Relaxed point defects in YMgNaGe2Se6 (P312)

Each is one defect in a periodic cell, named by the atoms that it adds and removes. Nearby atoms may have rearranged, and its site needn't be the most stable one. Unless it was free, the lattice is the bulk crystal's, which may come from another functional.

One Y vacancy (Ge10Mg5Na5Se30Y4, charge -3), relaxed in r2SCAN+rVV10:
54
Lattice="-3.3656 -5.8294 7.4853 -10.0968 5.8294 0 -10.0968 -5.8294 -7.4853" pbc="T T T"
Se -11.279 -3.854 -5.611
Se -17.925 0.043 -5.561
Se -14.538 -1.988 -5.53
Ge -10.136 -5.743 -4.963
Mg -20.192 -3.862 -3.751
Mg -13.239 -3.751 -3.759
Y -16.795 -1.898 -3.79
Y -13.44 -7.73 -3.749
Mg -6.909 -3.786 -3.746
Ge -16.825 -5.802 -2.577
Ge -10.031 -5.744 -2.576
Ge -13.419 -0.107 -2.559
Ge -6.826 -0.007 -2.529
Se -19.083 -2.015 -2.069
Se -12.283 -9.686 -1.971
Se -15.728 -7.824 -2.002
Se -19.122 -5.776 -1.992
Se -12.352 -5.783 -2
Se -15.611 -3.861 -2.037
Se -15.752 0.082 -2.05
Se -12.278 1.918 -1.973
Se -8.918 -3.842 -1.926
Se -12.338 -2.028 -1.898
Se -5.636 -1.986 -1.934
Se -9.034 0.032 -1.881
Na -16.809 -9.714 0.002
Na -6.781 -3.971 -0.022
Na -13.484 -3.867 -0.008
Na -20.155 -3.796 0.018
Na -10.095 1.925 -0.011
Se -11.235 -7.844 1.923
Se -14.522 -5.786 1.871
Se -18.053 -3.887 2.039
Se -11.27 -3.901 1.996
Se -4.563 -3.87 1.993
Se -14.561 -2.039 2.027
Se -7.853 -2.013 1.966
Se -11.19 0.044 1.998
Se -4.445 0.056 1.958
Se -7.914 1.956 1.956
Se -11.188 3.809 2.003
Se -7.798 -5.782 2.061
Ge -16.724 -5.813 2.539
Ge -6.732 -0.008 2.532
Ge -10.141 -5.93 2.569
Ge -13.49 -0.017 2.575
Mg -13.469 -4.156 3.745
Mg -6.753 -3.904 3.749
Y -10.122 -1.984 3.744
Y -16.853 -1.996 3.779
Ge -13.457 -0.002 4.95
Se -5.653 -5.792 5.526
Se -8.894 -3.875 5.48
Se -12.366 -2.012 5.521

One Mg vacancy (Ge10Mg4Na5Se30Y5, charge -2), relaxed in r2SCAN+rVV10:
54
Lattice="-3.3656 -5.8294 7.4853 -10.0968 5.8294 0 -10.0968 -5.8294 -7.4853" pbc="T T T"
Se -18.017 -0.183 -5.751
Se -11.262 -3.887 -5.529
Se -14.558 -1.991 -5.509
Ge -10.089 -5.862 -4.942
Ge -13.421 0.029 -4.936
Y -9.916 -2.045 -3.75
Mg -13.448 -3.86 -3.742
Mg -20.194 -3.842 -3.735
Y -16.825 -1.792 -3.744
Ge -16.837 -5.815 -2.56
Ge -10.116 -5.812 -2.546
Ge -13.463 -0.05 -2.549
Se -15.766 -7.849 -1.974
Se -12.443 -5.814 -2.021
Se -19.131 -5.738 -1.97
Se -15.67 -3.847 -2.006
Se -19.106 -2.004 -1.981
Se -12.25 -2.017 -2.037
Se -8.996 0.032 -1.957
Se -12.288 1.948 -1.981
Se -12.278 -9.695 -1.944
Se -9.105 -3.886 -1.756
Se -5.483 -1.796 -1.747
Se -15.631 -0.209 -1.733
Na -6.708 -3.91 -0.172
Na -13.463 -3.878 -0.004
Na -3.396 1.911 -0.003
Na -10.087 1.987 -0.004
Na -20.164 -3.887 0.174
Se -11.295 -7.642 1.73
Se -17.752 -3.849 1.745
Se -7.841 -2.005 1.944
Se -14.479 -5.863 2.03
Se -7.817 -5.772 1.967
Se -4.597 -3.878 1.971
Se -11.284 -3.801 2.022
Se -14.592 -1.991 2.004
Se -4.45 0.046 1.99
Se -11.183 0.092 1.967
Se -7.892 1.982 1.985
Se -11.275 3.8 2.009
Ge -10.122 -5.818 2.537
Ge -6.749 0.002 2.55
Ge -13.478 0.006 2.558
Mg -13.478 -3.914 3.741
Mg -6.77 -3.908 3.728
Y -16.951 -2.017 3.736
Y -10.097 -1.89 3.728
Y -3.409 -1.965 3.754
Ge -10.066 -5.824 4.933
Ge -13.466 0.015 4.934
Se -5.656 -5.815 5.496
Se -8.928 -3.798 5.468
Se -12.36 -2 5.494

One Mg vacancy (Ge10Mg4Na5Se30Y5, charge -1, atomic moments summing to 0.6 μB), relaxed in r2SCAN+rVV10:
54
Lattice="-3.3656 -5.8294 7.4853 -10.0968 5.8294 0 -10.0968 -5.8294 -7.4853" pbc="T T T"
Se -17.993 -0.155 -5.712
Se -11.259 -3.884 -5.524
Se -14.574 -1.991 -5.517
Ge -13.432 0.008 -4.973
Ge -10.084 -5.853 -4.93
Mg -13.445 -3.894 -3.761
Mg -20.197 -3.852 -3.719
Y -9.915 -2.059 -3.73
Y -16.841 -1.84 -3.737
Ge -16.835 -5.827 -2.553
Ge -10.123 -5.81 -2.525
Ge -13.454 -0.027 -2.527
Se -12.262 -2.007 -2.053
Se -15.761 -7.854 -1.97
Se -12.451 -5.819 -2.026
Se -15.649 -3.862 -2
Se -19.103 -1.993 -1.96
Se -8.997 0.029 -1.959
Se -12.286 1.957 -1.987
Se -12.281 -9.693 -1.948
Se -19.122 -5.741 -1.949
Se -5.5 -1.835 -1.795
Se -9.15 -3.873 -1.708
Se -15.627 -0.196 -1.737
Na -6.723 -3.892 -0.163
Na -13.447 -3.896 -0.005
Na -3.39 1.901 -0.011
Na -10.075 1.989 0.005
Na -20.185 -3.876 0.162
Se -11.363 -7.58 1.678
Se -17.725 -3.848 1.726
Se -7.829 -5.778 1.946
Se -7.844 -2.005 1.946
Se -14.476 -5.877 2.049
Se -4.592 -3.886 1.952
Se -11.292 -3.783 2.023
Se -14.583 -2.005 1.997
Se -4.45 0.041 1.976
Se -11.178 0.093 1.965
Se -7.902 1.968 1.997
Se -11.252 3.807 2.013
Ge -10.13 -5.797 2.526
Ge -13.47 0.007 2.552
Ge -6.743 -0.006 2.554
Mg -6.765 -3.9 3.719
Y -16.928 -1.976 3.74
Y -3.413 -1.974 3.742
Y -10.091 -1.881 3.741
Mg -13.448 -3.902 3.76
Ge -10.068 -5.831 4.93
Ge -13.463 0.013 4.932
Se -5.653 -5.811 5.494
Se -8.925 -3.815 5.466
Se -12.357 -1.996 5.508

One Ge vacancy (Ge9Mg5Na5Se30Y5, charge +2), loosely relaxed in r2SCAN+rVV10:
54
Lattice="-3.3656 -5.8294 7.4853 -10.0968 5.8294 0 -10.0968 -5.8294 -7.4853" pbc="T T T"
Se -11.296 -3.887 -5.537
Se -14.603 -1.997 -5.523
Se -9.983 -5.846 -5.209
Ge -13.452 -0.001 -4.95
Mg -13.442 -3.893 -3.751
Y -10.07 -1.857 -3.752
Mg -6.481 -3.628 -3.595
Y -16.634 -2.149 -3.548
Ge -10.028 -5.812 -2.711
Ge -13.423 0.009 -2.577
Ge -16.834 -5.887 -2.52
Se -8.828 -3.895 -2.173
Se -12.267 -5.758 -2.097
Se -19.086 -1.981 -2.147
Se -12.233 -9.701 -1.961
Se -12.345 -2.013 -2.007
Se -8.961 0.029 -1.962
Se -15.748 0.087 -2.046
Se -12.237 1.955 -1.989
Se -15.737 -7.875 -1.9
Se -19.115 -5.772 -1.944
Se -5.474 -1.906 -1.87
Se -15.552 -3.986 -1.847
Na -13.296 -3.905 0.011
Na -6.704 -3.855 -0.006
Na -20.115 -3.801 -0.042
Na -3.48 1.866 -0.015
Na -10.024 1.958 -0.026
Se -14.542 -5.824 1.9
Se -7.748 -5.787 1.939
Se -4.491 -3.854 1.942
Se -14.486 -2.012 1.936
Se -11.129 0.102 1.939
Se -11.292 3.87 1.94
Se -11.139 -7.882 2.013
Se -18.031 -3.869 1.977
Se -11.23 -3.904 1.979
Se -7.809 -1.973 1.955
Se -4.425 0.039 2.017
Se -7.884 2.015 2.027
Ge -13.415 0.012 2.539
Ge -10.02 -5.848 2.559
Ge -6.714 0.015 2.58
Mg -13.409 -3.882 3.739
Mg -6.727 -3.891 3.729
Y -16.715 -1.916 3.714
Y -10.078 -1.923 3.711
Mg -10.089 1.89 3.737
Y -3.442 -1.987 3.818
Ge -10.035 -5.81 4.936
Ge -13.421 0.001 4.918
Se -5.604 -5.77 5.511
Se -8.898 -3.825 5.482
Se -12.316 -1.996 5.513

One Ge vacancy (Ge9Mg5Na5Se30Y5, charge -2), loosely relaxed in r2SCAN+rVV10:
54
Lattice="-3.3656 -5.8294 7.4853 -10.0968 5.8294 0 -10.0968 -5.8294 -7.4853" pbc="T T T"
Na -13.206 -3.857 -7.359
Se -14.555 -2.015 -5.493
Se -11.193 -4.016 -5.194
Se -18.06 0.073 -5.235
Ge -13.465 -0.022 -4.871
Y -13.404 -7.738 -3.77
Ge -10.077 -5.839 -3.716
Mg -13.418 -3.909 -3.719
Mg -6.789 -3.913 -3.718
Mg -20.195 -3.811 -3.728
Y -10.083 -2 -3.673
Y -16.883 -1.911 -3.725
Ge -16.802 -5.811 -2.575
Ge -13.466 -0.014 -2.485
Se -12.217 -5.782 -2.238
Se -8.974 -4.032 -2.195
Se -19.188 -1.874 -2.212
Se -15.718 -7.828 -1.989
Se -19.101 -5.761 -1.982
Se -15.623 -3.87 -1.957
Se -5.63 -1.996 -1.957
Se -12.28 1.979 -1.964
Se -12.314 -9.7 -1.922
Se -12.341 -1.98 -1.866
Se -15.738 0.036 -1.896
Se -9.018 0.091 -1.9
Na -13.369 -4.095 -0.075
Na -6.925 -3.888 -0.076
Na -20.238 -3.936 0.045
Na -10.208 2.138 0.123
Se -4.453 0.024 1.898
Se -7.904 1.955 1.933
Se -11.211 -7.797 1.957
Se -14.541 -5.786 2.028
Se -7.813 -5.766 2.008
Se -18.02 -3.887 2.011
Se -11.288 -3.851 2.007
Se -4.584 -3.884 1.95
Se -14.557 -2.027 1.989
Se -7.848 -2.007 2
Se -11.184 0.053 1.998
Se -11.104 3.968 2.237
Ge -6.717 0.018 2.523
Ge -10.111 -5.824 2.58
Ge -13.483 0.008 2.565
Y -16.84 -1.948 3.746
Mg -13.469 -3.9 3.77
Mg -6.723 -3.87 3.759
Y -10.094 -1.926 3.775
Ge -13.469 0.016 4.948
Ge -10.107 -5.811 4.963
Se -5.671 -5.784 5.519
Se -8.887 -3.862 5.54
Se -12.37 -2.003 5.518

One Ge vacancy (Ge9Mg5Na5Se30Y5, charge -4), loosely relaxed in r2SCAN+rVV10:
54
Lattice="-3.3656 -5.8294 7.4853 -10.0968 5.8294 0 -10.0968 -5.8294 -7.4853" pbc="T T T"
Se -14.547 -2.02 -5.439
Se -11.268 -3.846 -5.297
Se -17.849 0.075 -5.346
Ge -13.44 -0.033 -4.854
Y -13.36 -7.709 -3.768
Ge -10.072 -5.849 -3.737
Mg -13.367 -3.937 -3.723
Mg -6.822 -3.937 -3.722
Mg -20.189 -3.785 -3.721
Y -10.085 -2.066 -3.676
Y -16.935 -1.875 -3.714
Ge -16.79 -5.814 -2.584
Ge -13.464 -0.029 -2.467
Se -12.392 -5.8 -2.155
Se -8.877 -3.871 -2.103
Se -19.095 -2.067 -2.105
Se -15.751 -7.862 -2.025
Se -19.09 -5.828 -1.991
Se -15.622 -3.867 -1.991
Se -5.601 -1.962 -1.953
Se -12.296 -9.697 -1.902
Se -15.729 0.048 -1.864
Se -9.045 0.129 -1.933
Se -12.293 1.985 -1.947
Se -12.326 -1.973 -1.818
Na -13.417 -4.12 -0.092
Na -6.913 -3.85 -0.068
Na -20.134 -3.935 0.029
Na -16.604 -9.63 0.132
Na -10.199 2.083 0.108
Se -11.203 -7.812 1.941
Se -4.46 0.013 1.857
Se -7.902 1.951 1.914
Se -7.824 -5.759 2.024
Se -17.957 -3.874 2.036
Se -11.295 -3.851 1.989
Se -4.637 -3.881 1.974
Se -14.568 -2.011 2.001
Se -7.869 -1.995 1.988
Se -11.207 0.012 1.993
Se -14.513 -5.744 2.066
Se -11.183 3.798 2.146
Ge -6.71 0.024 2.515
Ge -10.134 -5.837 2.572
Ge -13.503 0.028 2.571
Mg -13.481 -3.885 3.768
Mg -6.744 -3.864 3.759
Y -16.841 -1.941 3.764
Y -10.105 -1.927 3.759
Ge -10.132 -5.812 4.958
Ge -13.472 0.046 4.957
Se -5.677 -5.777 5.535
Se -8.911 -3.863 5.526
Se -12.385 -1.995 5.501

One Ge vacancy (Ge9Mg5Na5Se30Y5, charge +1, atomic moments summing to 0.6 μB), loosely relaxed in r2SCAN+rVV10:
54
Lattice="-3.3656 -5.8294 7.4853 -10.0968 5.8294 0 -10.0968 -5.8294 -7.4853" pbc="T T T"
Na -13.455 -3.879 -7.464
Se -11.309 -3.644 -5.502
Se -14.646 -1.933 -5.549
Se -10.024 -5.901 -5.325
Ge -13.463 0.027 -4.938
Mg -13.399 -3.853 -3.806
Y -10.101 -1.852 -3.76
Mg -6.544 -3.625 -3.596
Y -16.694 -2.118 -3.602
Ge -10.047 -5.821 -2.89
Ge -16.778 -5.881 -2.552
Ge -13.45 0.022 -2.563
Se -12.27 -5.754 -2.163
Se -8.869 -3.912 -2.202
Se -19.091 -1.951 -2.141
Se -15.777 0.087 -2.052
Se -12.361 -1.979 -1.971
Se -12.269 1.968 -1.955
Se -12.242 -9.721 -1.923
Se -15.671 -7.864 -1.939
Se -19.061 -5.789 -1.939
Se -15.542 -3.944 -1.908
Se -5.507 -1.917 -1.864
Se -8.969 0.044 -1.944
Na -13.303 -3.913 -0.011
Na -6.761 -3.886 -0.018
Na -20.098 -3.763 -0.05
Na -10.044 1.906 -0.01
Se -14.545 -5.715 1.948
Se -11.159 -7.856 2.006
Se -7.761 -5.781 1.973
Se -11.233 -3.893 1.994
Se -4.544 -3.899 1.953
Se -18.056 -3.845 2.002
Se -14.502 -2.021 1.965
Se -7.801 -1.999 1.976
Se -11.133 0.016 1.966
Se -4.384 0.031 1.969
Se -7.859 1.962 2.004
Se -11.166 3.582 2.048
Ge -10.038 -5.842 2.576
Ge -13.423 -0.004 2.558
Ge -6.666 -0.012 2.55
Y -3.357 -2.006 3.736
Y -16.736 -1.911 3.741
Y -10.064 -1.95 3.748
Mg -13.429 -3.869 3.765
Mg -6.699 -3.894 3.755
Mg -10.054 1.852 3.782
Ge -13.424 -0.006 4.94
Ge -10.048 -5.802 4.955
Se -5.61 -5.782 5.544
Se -8.871 -3.842 5.52
Se -12.32 -2.008 5.532

One Ge vacancy (Ge9Mg5Na5Se30Y5, charge -1, atomic moments summing to 0.6 μB), relaxed in r2SCAN+rVV10:
54
Lattice="-3.3656 -5.8294 7.4853 -10.0968 5.8294 0 -10.0968 -5.8294 -7.4853" pbc="T T T"
Na -13.259 -3.846 -7.38
Se -14.582 -1.981 -5.522
Se -18.028 0.065 -5.277
Se -11.297 -4.114 -5
Ge -13.455 -0.004 -4.877
Ge -9.876 -5.949 -3.739
Mg -20.191 -3.868 -3.727
Mg -6.737 -3.901 -3.724
Mg -13.638 -3.789 -3.714
Y -16.865 -1.917 -3.726
Y -10.068 -1.976 -3.578
Ge -16.826 -5.825 -2.569
Ge -13.469 0.009 -2.49
Se -12.196 -5.642 -2.422
Se -8.937 -4.09 -2.22
Se -19.172 -1.899 -2.192
Se -15.672 -7.805 -1.984
Se -19.115 -5.788 -1.952
Se -12.262 1.981 -1.967
Se -12.307 -9.672 -1.948
Se -15.679 -3.863 -1.917
Se -12.388 -1.979 -1.877
Se -5.613 -2.001 -1.946
Se -15.74 0.05 -1.913
Se -9.001 0.09 -1.87
Na -13.388 -4.083 -0.059
Na -6.927 -3.89 -0.074
Na -20.212 -3.865 0.018
Na -10.19 2.125 0.115
Se -4.58 -3.901 1.919
Se -4.488 0.067 1.917
Se -11.233 -7.818 1.992
Se -14.528 -5.845 2.03
Se -7.825 -5.773 2.002
Se -17.999 -3.87 1.993
Se -11.295 -3.868 2.009
Se -14.558 -2.033 1.984
Se -7.852 -2.023 2.006
Se -11.175 0.041 1.985
Se -7.916 1.957 1.951
Se -11.033 3.966 2.255
Ge -6.751 0.009 2.53
Ge -10.116 -5.834 2.595
Ge -13.47 -0.005 2.553
Y -3.328 -1.936 3.632
Y -16.827 -1.934 3.747
Mg -13.464 -3.9 3.766
Mg -6.72 -3.871 3.763
Y -10.103 -1.939 3.779
Ge -13.469 0.029 4.937
Ge -10.087 -5.819 4.977
Se -5.664 -5.766 5.524
Se -8.881 -3.861 5.544
Se -12.372 -1.983 5.528

One Ge vacancy (Ge9Mg5Na5Se30Y5, charge -3, atomic moments summing to 0.6 μB), loosely relaxed in r2SCAN+rVV10:
54
Lattice="-3.3656 -5.8294 7.4853 -10.0968 5.8294 0 -10.0968 -5.8294 -7.4853" pbc="T T T"
Se -14.551 -2.02 -5.465
Se -17.966 0.078 -5.289
Se -11.229 -3.937 -5.244
Ge -13.455 -0.031 -4.856
Y -13.374 -7.722 -3.778
Ge -10.077 -5.843 -3.728
Mg -13.393 -3.921 -3.72
Mg -6.801 -3.93 -3.718
Mg -20.191 -3.801 -3.73
Y -10.087 -2.042 -3.666
Y -16.911 -1.89 -3.721
Ge -16.797 -5.813 -2.583
Ge -13.46 -0.026 -2.471
Se -12.302 -5.791 -2.199
Se -19.146 -1.967 -2.165
Se -8.921 -3.959 -2.148
Se -15.733 -7.845 -2.016
Se -19.096 -5.798 -1.991
Se -15.619 -3.871 -1.975
Se -5.622 -1.975 -1.95
Se -12.301 -9.695 -1.915
Se -15.731 0.038 -1.878
Se -9.033 0.109 -1.919
Se -12.288 1.982 -1.95
Se -12.333 -1.983 -1.835
Na -13.391 -4.132 -0.086
Na -6.923 -3.869 -0.072
Na -20.163 -3.914 0.023
Na -16.579 -9.647 0.132
Na -10.195 2.107 0.111
Se -4.456 0.022 1.877
Se -7.901 1.955 1.924
Se -11.21 -7.812 1.956
Se -7.826 -5.761 2.02
Se -17.988 -3.88 2.031
Se -11.292 -3.852 1.995
Se -4.611 -3.886 1.963
Se -14.567 -2.019 1.999
Se -7.863 -2 1.99
Se -11.196 0.035 1.99
Se -14.53 -5.766 2.059
Se -11.131 3.884 2.184
Ge -6.714 0.021 2.516
Ge -10.13 -5.833 2.579
Ge -13.494 0.016 2.569
Mg -13.476 -3.892 3.771
Mg -6.733 -3.865 3.757
Y -16.843 -1.942 3.763
Y -10.104 -1.924 3.762
Ge -10.122 -5.806 4.962
Ge -13.475 0.038 4.952
Se -5.676 -5.777 5.535
Se -8.9 -3.856 5.529
Se -12.382 -1.992 5.506

One Se vacancy (Ge10Mg5Na5Se29Y5, charge +2), loosely relaxed in r2SCAN+rVV10:
54
Lattice="-3.3656 -5.8294 7.4853 -10.0968 5.8294 0 -10.0968 -5.8294 -7.4853" pbc="T T T"
Se -11.313 -3.782 -5.672
Se -14.748 -1.914 -5.563
Ge -13.518 0.026 -4.958
Ge -10.722 -5.816 -4.762
Mg -13.507 -3.795 -3.908
Y -10.13 -1.872 -3.786
Mg -6.512 -3.593 -3.531
Y -16.686 -2.162 -3.503
Ge -9.77 -5.797 -2.585
Ge -13.474 0.021 -2.587
Ge -16.835 -5.901 -2.533
Se -12.182 -5.745 -2.319
Se -12.421 -2.035 -2.068
Se -12.249 -9.703 -1.973
Se -19.119 -5.771 -1.955
Se -8.833 -3.772 -1.994
Se -19.059 -2.046 -1.973
Se -9.007 0.001 -1.973
Se -15.798 0.095 -2.034
Se -12.273 1.943 -1.965
Se -15.746 -7.897 -1.938
Se -15.511 -4.014 -1.895
Se -5.474 -1.88 -1.831
Na -20.186 -3.884 0.024
Na -13.315 -3.921 -0.012
Na -6.7 -3.863 0.025
Na -10.009 1.899 -0.041
Na -3.532 1.918 -0.021
Se -14.597 -5.792 1.909
Se -14.518 -2.033 1.94
Se -7.852 -1.977 1.942
Se -11.172 0.071 1.934
Se -11.32 3.774 1.914
Se -11.175 -7.9 2.037
Se -7.789 -5.794 1.958
Se -11.267 -3.924 1.977
Se -4.589 -3.911 1.964
Se -18.073 -3.826 2.004
Se -4.464 0.044 1.985
Se -7.914 2.018 2.044
Ge -13.454 -0.011 2.546
Ge -10.056 -5.86 2.577
Ge -6.749 0.004 2.572
Mg -13.446 -3.887 3.739
Mg -6.761 -3.904 3.746
Y -3.447 -2.031 3.738
Y -16.73 -1.906 3.737
Y -10.112 -1.928 3.703
Mg -10.126 1.889 3.73
Ge -13.453 -0.007 4.928
Ge -10.071 -5.818 4.953
Se -5.627 -5.785 5.549
Se -8.947 -3.823 5.488
Se -12.341 -2.007 5.512

One Se vacancy (Ge10Mg5Na5Se29Y5, charge -2), relaxed in r2SCAN+rVV10:
54
Lattice="-3.3656 -5.8294 7.4853 -10.0968 5.8294 0 -10.0968 -5.8294 -7.4853" pbc="T T T"
Se -11.237 -3.904 -5.538
Ge -9.682 -5.821 -5.429
Se -14.589 -1.954 -5.298
Ge -13.543 0.01 -4.227
Mg -13.371 -3.914 -3.784
Y -10.212 -1.937 -3.747
Y -16.775 -2.165 -3.555
Mg -6.686 -3.635 -3.534
Ge -9.98 -5.84 -2.978
Ge -16.816 -5.849 -2.589
Se -12.258 -5.872 -2.192
Se -16.149 0.041 -2.18
Se -12.287 -9.69 -2.056
Se -15.692 -7.854 -2.086
Se -8.971 -3.853 -2.061
Se -19.192 -2.076 -2.089
Se -12.142 2.172 -2.059
Se -19.11 -5.793 -2.012
Se -12.325 -2.22 -2.007
Se -15.561 -3.985 -1.858
Se -9.01 0.048 -1.937
Se -5.537 -1.909 -1.832
Ge -13.562 -0.002 -1.635
Na -6.856 -3.968 -0.079
Na -10.158 2.027 -0.051
Na -13.3 -4.154 -0.015
Na -20.102 -3.853 0.022
Na -16.803 -9.513 0.051
Se -4.589 -3.887 1.862
Se -14.55 -2.03 1.853
Se -7.839 -1.972 1.937
Se -11.19 0.045 1.914
Se -4.458 0.073 1.876
Se -7.951 1.988 1.923
Se -11.181 3.863 1.913
Se -11.222 -7.858 2.007
Se -7.812 -5.773 1.978
Se -11.264 -3.906 1.996
Se -14.693 -5.726 2.168
Se -18.128 -3.926 2.219
Ge -13.497 -0.018 2.461
Ge -6.727 0.044 2.503
Ge -10.083 -5.866 2.598
Y -3.321 -1.939 3.581
Mg -13.488 -3.894 3.734
Mg -6.731 -3.878 3.687
Y -16.77 -1.97 3.734
Y -10.108 -1.92 3.695
Mg -10.149 1.986 3.653
Ge -13.492 0.026 4.852
Ge -10.095 -5.813 4.983
Se -5.672 -5.682 5.467
Se -8.917 -3.816 5.484
Se -12.312 -1.933 5.47

One Se vacancy (Ge10Mg5Na5Se29Y5, charge +1, atomic moments summing to 0.7 μB), relaxed in r2SCAN+rVV10:
54
Lattice="-3.3656 -5.8294 7.4853 -10.0968 5.8294 0 -10.0968 -5.8294 -7.4853" pbc="T T T"
Se -14.724 -1.923 -5.587
Se -11.269 -3.892 -5.498
Ge -13.509 0.018 -4.967
Ge -10.632 -5.823 -4.288
Mg -13.509 -3.817 -3.913
Y -10.125 -1.897 -3.78
Mg -6.533 -3.58 -3.571
Y -16.732 -2.145 -3.544
Ge -16.835 -5.918 -2.582
Ge -13.483 0.014 -2.594
Se -12.388 -5.764 -2.3
Se -12.423 -2.024 -2.051
Se -15.806 0.1 -2.06
Se -12.267 -9.709 -1.97
Se -15.743 -7.913 -1.992
Se -19.117 -5.842 -1.987
Se -8.726 -3.628 -2.036
Se -18.991 -2.235 -1.968
Se -9.025 0.085 -2.011
Se -12.297 1.959 -1.997
Ge -9.813 -5.81 -1.946
Se -15.547 -4.008 -1.943
Se -5.47 -1.845 -1.888
Na -20.178 -3.941 -0.003
Na -13.37 -3.936 -0.045
Na -6.7 -3.819 -0.019
Na -3.421 1.939 -0.012
Na -10.073 1.975 -0.025
Se -14.59 -5.785 1.905
Se -7.799 -5.78 1.92
Se -11.274 -3.911 1.918
Se -4.593 -3.916 1.918
Se -14.524 -2.029 1.914
Se -7.855 -1.983 1.917
Se -4.456 0.026 1.92
Se -11.173 0.067 1.919
Se -11.188 -7.873 1.967
Se -18.08 -3.838 1.984
Se -7.905 1.994 1.988
Se -11.193 3.834 2.072
Ge -10.073 -5.851 2.533
Ge -13.457 -0.005 2.523
Ge -6.732 -0.001 2.521
Mg -13.46 -3.887 3.701
Mg -6.761 -3.894 3.712
Y -3.412 -2.033 3.683
Y -16.746 -1.899 3.695
Y -10.114 -1.942 3.669
Mg -10.121 1.9 3.729
Ge -10.091 -5.786 4.915
Ge -13.456 0.003 4.906
Se -5.637 -5.788 5.508
Se -8.931 -3.818 5.468
Se -12.355 -2.008 5.469

One Se vacancy (Ge10Mg5Na5Se29Y5, charge -1, atomic moments summing to 0.6 μB), relaxed in r2SCAN+rVV10:
54
Lattice="-3.3656 -5.8294 7.4853 -10.0968 5.8294 0 -10.0968 -5.8294 -7.4853" pbc="T T T"
Se -11.258 -3.884 -5.514
Ge -9.702 -5.814 -5.438
Se -14.636 -1.957 -5.382
Ge -13.536 0.001 -4.548
Mg -13.382 -3.927 -3.788
Y -10.181 -1.954 -3.737
Mg -6.669 -3.64 -3.511
Y -16.776 -2.142 -3.52
Ge -9.991 -5.836 -2.988
Ge -16.826 -5.868 -2.581
Se -12.258 -5.836 -2.177
Se -15.692 -7.861 -2.057
Se -8.94 -3.871 -2.059
Se -19.165 -2.038 -2.066
Ge -13.521 -0.004 -2.102
Se -16.02 0.06 -2.05
Se -12.282 -9.69 -2.033
Se -19.115 -5.785 -1.998
Se -12.347 -2.162 -1.967
Se -12.209 2.102 -1.983
Se -15.561 -3.987 -1.871
Se -9.025 0.045 -1.94
Se -5.541 -1.903 -1.829
Na -16.796 -9.559 0.036
Na -13.312 -4.127 -0.006
Na -20.152 -3.851 0.002
Na -6.861 -3.906 -0.021
Na -10.135 2.003 -0.009
Se -4.59 -3.892 1.889
Se -14.555 -2.036 1.908
Se -11.193 0.037 1.93
Se -4.462 0.072 1.892
Se -11.183 3.858 1.931
Se -11.213 -7.869 2.027
Se -7.814 -5.786 1.987
Se -11.276 -3.912 2.007
Se -7.854 -1.969 1.952
Se -7.929 2.007 1.96
Se -14.658 -5.736 2.101
Se -18.14 -3.913 2.158
Ge -13.492 -0.013 2.495
Ge -6.73 0.038 2.518
Ge -10.086 -5.865 2.604
Y -3.323 -1.939 3.606
Mg -6.734 -3.88 3.711
Y -10.116 -1.923 3.715
Mg -10.135 1.987 3.674
Mg -13.485 -3.891 3.762
Y -16.778 -1.943 3.752
Ge -13.482 0.02 4.881
Ge -10.101 -5.803 4.985
Se -5.662 -5.718 5.497
Se -8.918 -3.819 5.499
Se -12.344 -1.965 5.491

One interstitial Y atom (Ge10Mg5Na5Se30Y6, charge +3), relaxed in r2SCAN+rVV10:
56
Lattice="-3.3656 -5.8294 7.4853 -10.0968 5.8294 0 -10.0968 -5.8294 -7.4853" pbc="T T T"
Se -11.22 -3.952 -5.48
Se -14.515 -2.063 -5.51
Se -17.861 0.041 -5.437
Ge -13.421 -0.065 -4.935
Ge -10.057 -5.901 -4.849
Y -16.797 -2.009 -3.859
Mg -6.905 -3.809 -3.752
Y -13.418 -7.786 -3.717
Mg -13.33 -3.919 -3.719
Y -10.096 -1.973 -3.739
Ge -16.878 -5.92 -2.458
Ge -10.071 -5.793 -2.466
Ge -13.4 -0.043 -2.533
Se -12.272 -9.785 -2.03
Se -5.632 -2.089 -2.046
Se -8.95 -0.018 -1.987
Se -12.225 1.906 -1.951
Se -15.65 -7.832 -1.862
Se -19.163 -5.861 -1.919
Se -12.347 -5.852 -1.888
Se -15.684 -3.887 -1.854
Se -8.917 -3.834 -1.89
Se -19.015 -2.009 -1.863
Se -12.335 -2.048 -1.943
Se -15.729 -0.026 -1.906
Na -20.357 -4.018 -0.018
Na -13.34 -3.987 0.017
Na -6.721 -3.726 0.031
Y -16.819 -1.977 0.012
Na -10.031 1.897 0
Na -3.342 1.872 0.02
Se -11.267 -7.882 1.885
Se -7.788 -5.885 1.885
Se -17.975 -3.89 1.928
Se -11.228 -3.908 1.914
Se -4.536 -3.832 1.946
Se -14.606 -2.001 1.882
Se -11.17 -0.065 1.88
Se -14.519 -5.826 1.964
Se -7.788 -2.003 2.039
Se -7.937 1.892 2.024
Se -11.13 3.758 2.041
Se -4.411 0.076 2.075
Ge -10.139 -5.912 2.476
Ge -13.437 0.047 2.481
Ge -6.689 -0.009 2.646
Mg -13.39 -4.025 3.745
Y -10.086 -2.014 3.737
Mg -10.135 1.762 3.701
Mg -6.622 -3.811 3.8
Y -16.781 -1.976 3.881
Ge -10.048 -5.876 4.858
Ge -13.461 -0.077 4.863
Se -12.393 -2.091 5.434
Se -5.633 -5.778 5.492
Se -8.851 -3.95 5.461
